Relaxed point defects in InRe3N6 (P6322)

Each is one defect in a periodic cell, named by the atoms that it adds and removes. Nearby atoms may have rearranged, and its site needn't be the most stable one. Unless it was free, the lattice is the bulk crystal's, which may come from another functional.

One Re vacancy (In14N84Re41, net moment 1 μB), relaxed in r2SCAN:
139
Lattice="-2.4268 4.2033 11.5616 2.4268 12.61 0 -14.5608 -16.8133 0" pbc="T T T"
Re -12.935 -11.222 0.048
Re -8.114 -8.357 0.03
Re -5.653 -4.19 0.002
Re -8.103 -0.002 0.025
Re -5.674 1.427 0.022
Re -3.249 2.831 0.024
Re -0.813 4.198 0.038
Re -3.23 5.609 0.032
Re -0.798 7.014 0.025
Re 1.615 8.419 0.004
Re -10.516 -9.779 0.053
N -11.322 -5.231 0.942
N -8.965 -6.809 1.204
N -6.483 -2.771 1.223
N -8.853 -1.516 1.215
N -4.01 -1.398 1.238
N -1.654 -0.035 1.203
N 0.829 9.899 1.189
N -13.756 -12.691 1.275
N -11.337 -11.182 1.293
N -11.345 -8.35 1.253
N -6.452 -5.565 1.261
N -11.363 -2.992 1.338
N -6.492 -0.012 1.261
N -4.061 1.442 1.257
N -6.447 2.836 1.286
N -1.591 2.784 1.267
N -4.085 4.209 1.278
N -1.623 5.641 1.284
N 0.845 7.014 1.277
N -1.632 8.401 1.259
N -10.773 -4.202 1.467
In -14.584 -13.982 2.907
In -12.141 -9.798 2.908
In -9.56 -5.714 2.946
In -7.265 -1.415 2.879
In -4.851 2.789 2.897
In -2.42 7.02 2.898
In -0.003 11.187 2.867
N -10.501 -6.996 4.54
N -12.962 -5.64 4.524
N -10.466 -4.264 4.531
N -12.924 -2.791 4.514
N -8.072 -2.794 4.539
N -10.536 -1.422 4.534
N -5.69 -1.432 4.534
N -8.067 -0.042 4.536
N -3.211 -0.047 4.518
N -5.658 1.414 4.527
N -8.125 2.779 4.546
N -3.265 2.783 4.521
N -5.644 4.174 4.538
N -0.783 4.17 4.544
N -3.22 5.625 4.543
N -0.792 9.81 4.538
N -12.937 -11.194 4.559
N -12.922 -8.458 4.562
N -8.094 -5.623 4.557
N -0.829 6.979 4.558
N -3.203 8.366 4.552
Re -13.754 -9.831 5.829
Re -11.315 -8.426 5.799
Re -13.749 -7.03 5.787
Re -11.32 -5.618 5.782
Re -13.737 -4.224 5.759
Re -8.883 -4.217 5.794
Re -11.319 -2.829 5.766
Re -6.467 -2.825 5.792
Re -8.894 -1.414 5.785
Re -11.311 -0.02 5.796
Re -6.461 -0.019 5.78
Re -8.903 1.375 5.797
Re -4.045 1.378 5.765
Re -6.473 2.792 5.781
Re -1.62 2.782 5.773
Re -4.036 4.188 5.783
Re -6.469 5.579 5.798
Re -1.618 5.581 5.794
Re -4.032 6.995 5.799
Re -1.602 8.385 5.803
Re -1.615 11.193 5.777
N -15.352 -12.627 7.029
N -10.543 -7.012 7.043
N -12.93 -5.644 7.024
N -10.493 -4.198 7.03
N -12.96 -2.823 7.003
N -8.113 -2.809 7.039
N -10.503 -1.459 7.033
N -5.643 -1.446 7.033
N -8.059 0.002 7.036
N -5.682 1.391 7.022
N -8.073 2.754 7.038
N -3.23 2.753 7.01
N -5.638 4.206 7.038
N -3.261 5.59 7.043
N -5.648 6.965 7.041
N -3.205 8.415 7.049
N -0.831 9.804 7.038
N -0.779 12.615 7.011
N -12.914 -8.393 7.053
N -10.554 1.369 7.067
N -0.803 6.94 7.063
In -0.012 13.949 8.646
In -12.159 -6.997 8.696
In -9.712 -2.837 8.677
In -7.237 1.398 8.668
In -4.879 5.646 8.676
In -2.412 9.797 8.698
In -14.752 -11.439 8.785
N -13.802 -1.531 10.144
N -4.097 4.279 10.25
N -11.352 -5.596 10.348
N -13.764 -4.214 10.33
N -11.324 -2.763 10.296
N -8.888 -1.446 10.305
N -6.481 0.013 10.316
N -8.832 1.446 10.278
N -11.379 2.789 10.273
N -6.481 2.788 10.301
N -8.936 4.262 10.333
N -6.468 5.652 10.325
N -4.071 7.01 10.338
N -6.508 8.45 10.346
N -4.002 9.812 10.349
N -1.617 11.159 10.346
N -1.63 13.98 10.276
N -16.207 -11.14 10.368
N -13.723 -6.985 10.361
N -1.634 8.423 10.358
N -11.361 0.024 10.486
Re -10.453 1.406 11.444
Re -0.837 15.472 11.408
Re -12.962 -2.738 11.47
Re -10.478 -1.304 11.488
Re -5.683 4.223 11.549
Re -15.359 -9.851 11.557
Re -5.66 1.401 11.552
Re -8.074 2.835 11.557
Re -3.254 5.581 11.559
